Relaxed surfaces of Zr3N4Cs (P63/mmc)

Miller indices refer to the conventional cell with roughly a = 3.3 Å, c = 24.7 Å. A slab's termination, or an adsorbate's site, needn't be the most stable one. Unless it was free, the lattice is the bulk crystal's, which may come from another functional.

A (0001) slab (4 Cs, 16 N and 12 Zr atoms), relaxed in r2SCAN+rVV10 with the first 22 atoms held:
32
Lattice="3.3052 0 0 0 5.7247 0 0 0 41.0303" pbc="T T F"
N 0 1.908 13.06
N 1.653 4.771 13.06
Zr 0 0 14.353
Zr 1.653 2.862 14.353
N 1.653 0.954 15.645
N 0 3.816 15.645
Zr 0 1.908 17.094
Zr 1.653 4.771 17.094
N 0 0 18.061
N 1.653 2.862 18.061
Cs 1.653 0.954 20.515
Cs 0 3.816 20.515
N 0 0 22.969
N 1.653 2.862 22.969
Zr 0 1.908 23.937
Zr 1.653 4.771 23.937
N 1.653 0.954 25.385
N 0 3.816 25.385
Zr 0 0 26.678
Zr 1.653 2.862 26.678
N 0 1.908 27.971
N 1.653 4.771 27.971
Cs 1.653 4.671 8.333
N 0 5.698 10.634
N 1.653 2.885 10.686
Zr 1.653 0.965 11.533
Zr 0 3.803 11.621
Zr 1.653 0.94 29.409
Zr 0 3.827 29.498
N 0 0.022 30.344
N 1.653 2.836 30.397
Cs 0 1.808 32.697

A (10-10) slab (8 Cs, 32 N and 24 Zr atoms), relaxed in r2SCAN+rVV10 with the first 40 atoms held:
64
Lattice="3.3052 0 0 0 24.6503 0 0 0 32.6" pbc="T T F"
N 1.653 1.293 12.961
N 1.653 11.032 12.961
Zr 1.653 15.066 12.961
Zr 1.653 21.909 12.961
Zr 0 2.741 13.915
Zr 0 9.584 13.915
N 0 13.618 13.915
Cs 0 18.488 13.915
N 0 23.357 13.915
Zr 1.653 0 14.869
N 1.653 3.709 14.869
N 1.653 8.616 14.869
Zr 1.653 12.325 14.869
N 1.653 16.034 14.869
N 1.653 20.942 14.869
N 0 1.293 15.823
Cs 0 6.163 15.823
N 0 11.032 15.823
Zr 0 15.066 15.823
Zr 0 21.909 15.823
Zr 1.653 2.741 16.777
Zr 1.653 9.584 16.777
N 1.653 13.618 16.777
Cs 1.653 18.488 16.777
N 1.653 23.357 16.777
Zr 0 0 17.731
N 0 3.709 17.731
N 0 8.616 17.731
Zr 0 12.325 17.731
N 0 16.034 17.731
N 0 20.942 17.731
N 1.653 1.293 18.685
Cs 1.653 6.163 18.685
N 1.653 11.032 18.685
Zr 1.653 15.066 18.685
Zr 1.653 21.909 18.685
Zr 0 2.741 19.639
Zr 0 9.584 19.639
N 0 13.618 19.639
N 0 23.357 19.639
Cs 0 18.488 7.716
N 1.653 16.013 9.266
N 1.653 20.962 9.266
Zr 0 15.142 10.116
Zr 0 21.833 10.116
Cs 1.653 18.488 10.907
N 1.653 13.526 11.235
N 1.653 23.449 11.235
N 0 16.026 12.006
N 0 20.949 12.006
Zr 0 12.386 12.148
Zr 0 24.589 12.148
Zr 1.653 0.061 20.452
Zr 1.653 12.264 20.452
N 1.653 3.701 20.594
N 1.653 8.624 20.594
N 0 1.201 21.365
N 0 11.124 21.365
Cs 0 6.163 21.693
Zr 1.653 2.817 22.484
Zr 1.653 9.508 22.484
N 0 3.688 23.334
N 0 8.637 23.334
Cs 1.653 6.163 24.884

A (10-13) slab (8 Cs, 32 N and 24 Zr atoms), relaxed in r2SCAN+rVV10 with the first 26 atoms held:
64
Lattice="3.3052 0 0 1.6526 26.1031 0 0 0 29.7384" pbc="T T F"
Cs 1.653 1.739 12.445
Zr 3.305 11.089 12.671
N 1.653 9.407 13.095
N 3.305 24.897 13.439
N 1.653 22.302 13.546
Zr 3.305 7.873 13.571
N 3.305 19.546 13.596
N 1.653 16.951 13.702
N 1.653 6.338 14.047
Zr 3.305 4.656 14.471
Cs 1.653 14.006 14.697
N 3.305 11.375 14.791
Zr 3.305 17.551 14.922
Zr 1.653 20.453 14.922
Zr 3.305 23.356 14.923
Cs 3.305 0.798 15.148
N 1.653 3.429 15.054
Zr 1.653 10.147 15.374
N 3.305 8.466 15.798
N 1.653 23.956 16.142
N 3.305 21.36 16.249
Zr 1.653 6.931 16.274
N 1.653 18.605 16.299
N 3.305 16.01 16.405
N 3.305 5.396 16.75
Zr 1.653 3.715 17.174
Cs 1.653 15.023 7.562
N 1.653 17.819 8.251
N 3.305 20.923 8.74
Zr 3.305 18.683 8.973
N 3.305 12.892 9.25
Zr 1.653 21.755 9.574
Zr 1.653 11.902 9.936
N 3.305 10.116 10.533
Zr 1.653 8.778 11.047
N 3.305 17.89 11
N 3.305 23.083 10.99
N 1.653 20.473 11.196
N 3.305 7.24 11.402
Cs 3.305 15.016 11.452
Zr 1.653 5.688 12.004
N 1.653 12.264 12.017
Zr 1.653 18.388 12.104
N 3.305 4.363 12.337
Zr 3.305 21.233 12.257
Zr 1.653 23.986 12.275
Zr 1.653 16.763 17.436
N 1.653 10.382 17.547
Zr 3.305 19.697 17.695
Zr 1.653 22.537 17.704
N 3.305 2.518 17.783
Zr 3.305 9.05 17.849
Cs 3.305 12.782 17.999
Cs 3.305 25.946 18.17
N 1.653 7.516 18.458
Zr 3.305 5.98 18.809
N 1.653 20.496 18.775
N 3.305 23.126 18.822
N 1.653 4.632 19.31
Zr 3.305 2.793 19.876
Zr 3.305 21.703 20.403
N 1.653 1.746 20.452
N 1.653 22.249 21.373
Cs 1.653 25.162 21.625

A (10-13) slab (12 Cs, 48 N and 36 Zr atoms), relaxed in r2SCAN+rVV10 with the first 26 atoms held:
96
Lattice="3.3052 0 0 1.6526 26.1031 0 0 0 35.1445" pbc="T T F"
Cs 3.305 0.798 15.148
Zr 1.653 10.147 15.374
N 3.305 8.466 15.798
N 1.653 23.956 16.142
N 3.305 21.36 16.249
Zr 1.653 6.931 16.274
N 1.653 18.605 16.299
N 3.305 16.01 16.405
N 3.305 5.396 16.75
Zr 1.653 3.715 17.174
Cs 3.305 13.065 17.4
N 1.653 10.433 17.494
Zr 1.653 16.609 17.625
Zr 3.305 19.512 17.625
Zr 1.653 22.414 17.626
N 3.305 2.487 17.757
Cs 3.305 25.959 17.851
Zr 3.305 9.206 18.077
N 1.653 7.524 18.501
N 3.305 23.014 18.845
Zr 3.305 5.989 18.977
N 3.305 17.663 19.002
N 1.653 20.419 18.952
N 1.653 15.068 19.108
N 1.653 4.455 19.453
Zr 3.305 2.773 19.877
Cs 1.653 14.776 7.372
N 1.653 17.517 8.274
N 3.305 20.655 8.817
Zr 3.305 18.439 8.943
N 3.305 12.768 9.142
Zr 1.653 21.546 9.635
Zr 1.653 11.798 9.878
N 3.305 10.077 10.535
N 3.305 17.853 11.017
N 3.305 22.901 10.958
Zr 1.653 8.722 11.08
Cs 3.305 14.981 11.188
N 1.653 20.39 11.33
N 3.305 7.213 11.42
Cs 1.653 1.978 11.94
N 1.653 12.25 11.949
Zr 1.653 5.691 12.026
Zr 1.653 18.342 12.117
Zr 1.653 23.902 12.244
N 3.305 4.341 12.308
Zr 3.305 21.184 12.356
Zr 3.305 11.101 12.637
N 1.653 9.38 13.092
N 3.305 24.784 13.285
N 1.653 22.271 13.611
Zr 3.305 7.82 13.658
N 1.653 16.913 13.71
N 3.305 19.493 13.751
N 1.653 6.259 14.087
Cs 1.653 14.088 14.431
Zr 3.305 4.602 14.5
N 3.305 11.353 14.754
Zr 3.305 17.5 14.884
Zr 1.653 20.397 15.011
Zr 3.305 23.355 14.962
N 1.653 3.372 15.053
N 3.305 9.508 20.209
Zr 3.305 15.739 20.268
Zr 1.653 18.57 20.335
Zr 3.305 21.484 20.32
Cs 1.653 12.053 20.399
N 1.653 1.55 20.461
Cs 1.653 24.926 20.711
Zr 1.653 8.301 20.778
N 3.305 6.631 21.174
N 1.653 22.107 21.487
Zr 1.653 5.064 21.6
N 3.305 19.502 21.609
N 1.653 16.798 21.689
N 3.305 14.236 21.926
N 3.305 3.499 22.153
Zr 1.653 1.78 22.58
Zr 1.653 14.996 22.882
N 1.653 8.519 22.976
Zr 3.305 17.884 23.118
Zr 1.653 20.694 23.057
N 3.305 0.614 23.225
Zr 3.305 7.164 23.243
Cs 3.305 10.84 23.672
Cs 3.305 24.076 23.723
N 1.653 5.635 23.846
Zr 3.305 4.114 24.179
N 1.653 18.691 24.183
N 3.305 21.289 24.156
N 1.653 2.749 24.702
Zr 3.305 0.966 25.314
Zr 3.305 19.971 25.795
N 3.305 26.03 25.935
N 1.653 20.561 26.748
Cs 1.653 23.472 27.242

A (11-22) slab (14 Cs, 56 N and 42 Zr atoms), relaxed in r2SCAN+rVV10 with the first 42 atoms held:
112
Lattice="5.7247 0 0 0 24.8709 0 0 0 27.8454" pbc="T T F"
Zr 0.954 2.058 11.83
Zr 1.908 14.493 11.83
N 2.862 3.017 11.959
N 0 15.452 11.959
Cs 4.771 5.449 12.285
Cs 3.816 17.884 12.285
N 2.862 7.881 12.611
N 0 20.317 12.611
Zr 0.954 8.84 12.739
Zr 1.908 21.276 12.739
N 4.771 10.276 12.932
N 3.816 22.711 12.932
Zr 2.862 11.557 13.104
Zr 0 23.992 13.104
N 1.908 0.403 13.276
N 0.954 12.838 13.276
Zr 3.816 1.838 13.468
Zr 4.771 14.274 13.468
N 0 2.797 13.597
N 2.862 15.233 13.597
Cs 1.908 5.229 13.923
Cs 0.954 17.665 13.923
N 0 7.662 14.249
N 2.862 20.097 14.249
Zr 3.816 8.621 14.377
Zr 4.771 21.056 14.377
N 1.908 10.056 14.57
N 0.954 22.491 14.57
Zr 0 11.337 14.742
Zr 2.862 23.773 14.742
N 4.771 0.183 14.913
N 3.816 12.619 14.913
Zr 0.954 1.619 15.106
Zr 1.908 14.054 15.106
N 2.862 2.578 15.235
N 0 15.013 15.235
Cs 4.771 5.01 15.561
Cs 3.816 17.445 15.561
N 2.862 7.442 15.887
N 0 19.877 15.887
Zr 0.954 8.401 16.015
Zr 1.908 20.836 16.015
Cs 3.495 9.243 6.693
Cs 4.304 18.373 7.837
Zr 5.572 12.214 8.479
N 4.988 0.936 8.609
N 2.715 3.178 8.618
N 3.867 13.367 8.63
Zr 1.954 14.746 8.721
N 0.237 15.838 8.658
Zr 0.933 2.233 8.752
N 0.211 20.823 9.317
N 2.718 8.511 9.356
Zr 0.979 9.397 9.665
N 4.74 10.814 9.729
Zr 1.986 21.766 9.672
Cs 1.892 5.692 9.864
Zr 2.911 12.003 9.935
N 3.77 23.09 9.943
Zr 5.498 24.407 9.86
Zr 3.756 2.262 10
N 0.969 13.329 10.006
N 1.781 0.807 10.143
Zr 4.864 14.846 10.081
N 2.892 15.69 10.239
N 0.017 3.157 10.291
Cs 1.072 18.134 10.302
N 2.878 20.497 10.922
N 5.718 8.156 10.967
Zr 3.78 9.018 11.031
Zr 4.852 21.396 10.967
N 1.023 22.873 11.264
N 1.865 10.478 11.394
Zr 2.816 24.243 11.406
Zr 0.019 11.806 11.53
N 4.749 0.485 11.653
N 3.765 13.028 11.702
N 3.765 22.302 16.143
N 4.749 9.974 16.193
Zr 0.019 23.524 16.315
Zr 2.816 11.087 16.44
N 1.865 24.852 16.452
N 1.023 12.457 16.581
Zr 3.78 1.44 16.814
N 5.718 2.303 16.879
Zr 4.852 13.933 16.878
N 2.878 14.832 16.923
Cs 1.072 17.195 17.543
N 0.017 7.302 17.554
N 2.892 19.639 17.606
N 1.781 9.651 17.702
Zr 3.756 8.197 17.845
Zr 4.864 20.484 17.764
N 0.969 22.001 17.839
N 3.77 12.24 17.903
Zr 2.911 23.326 17.91
Cs 1.892 4.767 17.981
Zr 5.498 10.922 17.985
N 4.74 24.516 18.116
Zr 0.979 1.062 18.181
Zr 1.986 13.563 18.173
N 2.718 1.948 18.49
N 0.211 14.507 18.528
Zr 0.933 8.226 19.093
Zr 1.954 20.584 19.124
N 2.715 7.281 19.227
N 4.988 9.523 19.236
N 0.237 19.492 19.188
N 3.867 21.962 19.215
Zr 5.572 23.115 19.366
Cs 4.304 16.957 20.008
Cs 3.495 1.216 21.152

A (10-11) slab (8 Cs, 32 N and 24 Zr atoms), relaxed in r2SCAN+rVV10 with the first 42 atoms held:
64
Lattice="3.3052 0 0 1.6526 24.8159 0 0 0 32.6825" pbc="T T F"
N 1.653 0.514 12.558
Cs 1.653 17.814 12.646
Zr 3.305 11.583 12.883
N 1.653 22.651 13.207
N 3.305 15.266 13.31
Zr 3.305 1.842 13.673
N 1.653 10.188 13.681
N 3.305 20.142 13.876
Zr 1.653 14.195 14.147
Zr 3.305 23.825 14.304
Zr 3.305 8.64 14.462
N 1.653 2.693 14.732
N 3.305 12.647 14.927
Zr 1.653 20.993 14.936
N 1.653 7.569 15.298
N 3.305 0.184 15.401
Cs 3.305 17.484 15.489
Zr 1.653 11.252 15.726
Cs 3.305 5.021 15.963
N 3.305 22.321 16.051
N 1.653 14.936 16.154
Zr 1.653 1.512 16.516
N 3.305 9.858 16.524
N 1.653 19.811 16.72
Zr 3.305 13.865 16.99
Zr 1.653 23.495 17.147
Zr 1.653 8.31 17.305
N 3.305 2.363 17.575
N 1.653 12.316 17.77
Zr 3.305 20.662 17.779
N 3.305 7.238 18.141
N 3.305 24.669 18.244
Cs 1.653 17.154 18.332
Zr 3.305 10.922 18.569
Cs 1.653 4.691 18.806
N 1.653 21.991 18.894
N 3.305 14.606 18.997
Zr 3.305 1.182 19.359
N 1.653 9.528 19.368
Zr 1.653 13.535 19.833
Zr 3.305 23.165 19.991
Zr 3.305 7.979 20.148
N 3.305 20.874 8.395
Cs 3.305 17.989 9.024
Zr 1.653 21.565 9.258
N 1.653 15.525 10.589
N 3.305 23.039 10.613
N 1.653 20.391 11.061
Zr 3.305 14.596 11.317
Zr 1.653 24.032 11.591
Zr 3.305 21.205 12.035
N 1.653 12.816 12.198
N 1.653 1.988 20.46
N 3.305 12.039 20.577
N 1.653 6.934 20.983
N 1.653 24.22 20.977
Zr 1.653 10.575 21.252
Cs 3.305 4.43 21.97
N 3.305 9.378 22.016
Zr 1.653 0.83 22.177
Zr 1.653 7.66 22.977
N 3.305 1.524 23.229
N 3.305 6.75 23.696
Cs 1.653 3.064 25.116

A (10-12) slab (8 Cs, 32 N and 24 Zr atoms), relaxed in r2SCAN+rVV10 with the first 40 atoms held:
64
Lattice="3.3052 0 0 0 25.3063 0 0 0 31.9986" pbc="T T F"
N 1.653 9.235 12.454
N 0 14.323 12.656
N 0 24.407 13.039
Zr 0 7.609 13.056
Zr 1.653 13.165 13.367
N 1.653 21.673 13.383
N 1.653 6.451 13.766
N 0 19.104 13.766
N 0 11.538 13.968
Cs 0 3.844 14.141
Zr 1.653 0.296 14.296
Zr 1.653 10.063 14.605
Zr 0 22.716 14.605
Zr 1.653 19.83 14.915
Cs 0 16.282 15.07
N 0 8.588 15.242
N 0 1.022 15.444
N 1.653 13.676 15.444
Zr 1.653 6.961 15.844
N 1.653 23.76 15.827
Zr 0 12.517 16.155
N 0 21.025 16.172
N 0 5.803 16.554
N 1.653 18.456 16.554
N 1.653 10.891 16.756
Cs 1.653 3.197 16.929
Zr 0 24.955 17.084
Zr 0 9.416 17.393
Zr 1.653 22.069 17.393
Zr 0 19.183 17.703
Cs 1.653 15.634 17.858
N 1.653 7.94 18.03
N 1.653 0.375 18.232
N 0 13.028 18.232
Zr 0 6.314 18.632
N 0 23.112 18.615
Zr 1.653 11.87 18.943
N 1.653 20.378 18.96
N 1.653 5.156 19.343
N 0 10.243 19.545
N 0 20.454 8.394
Cs 0 17.554 8.534
Zr 1.653 21.058 9.334
N 1.653 14.8 9.931
Zr 0 13.82 10.596
N 0 22.363 10.845
N 1.653 19.701 10.985
N 1.653 12.025 11.352
Zr 1.653 23.24 11.934
Zr 0 10.729 11.971
Cs 1.653 16.927 11.969
Zr 0 20.379 12.063
Zr 1.653 24.406 19.936
Cs 0 2.552 20.029
Zr 1.653 8.749 20.028
Zr 0 21.545 20.064
N 0 7.454 20.647
N 0 25.084 21.014
N 1.653 22.422 21.154
Zr 1.653 5.658 21.403
N 0 4.679 22.068
Zr 0 23.727 22.664
Cs 1.653 1.924 23.464
N 1.653 24.331 23.605
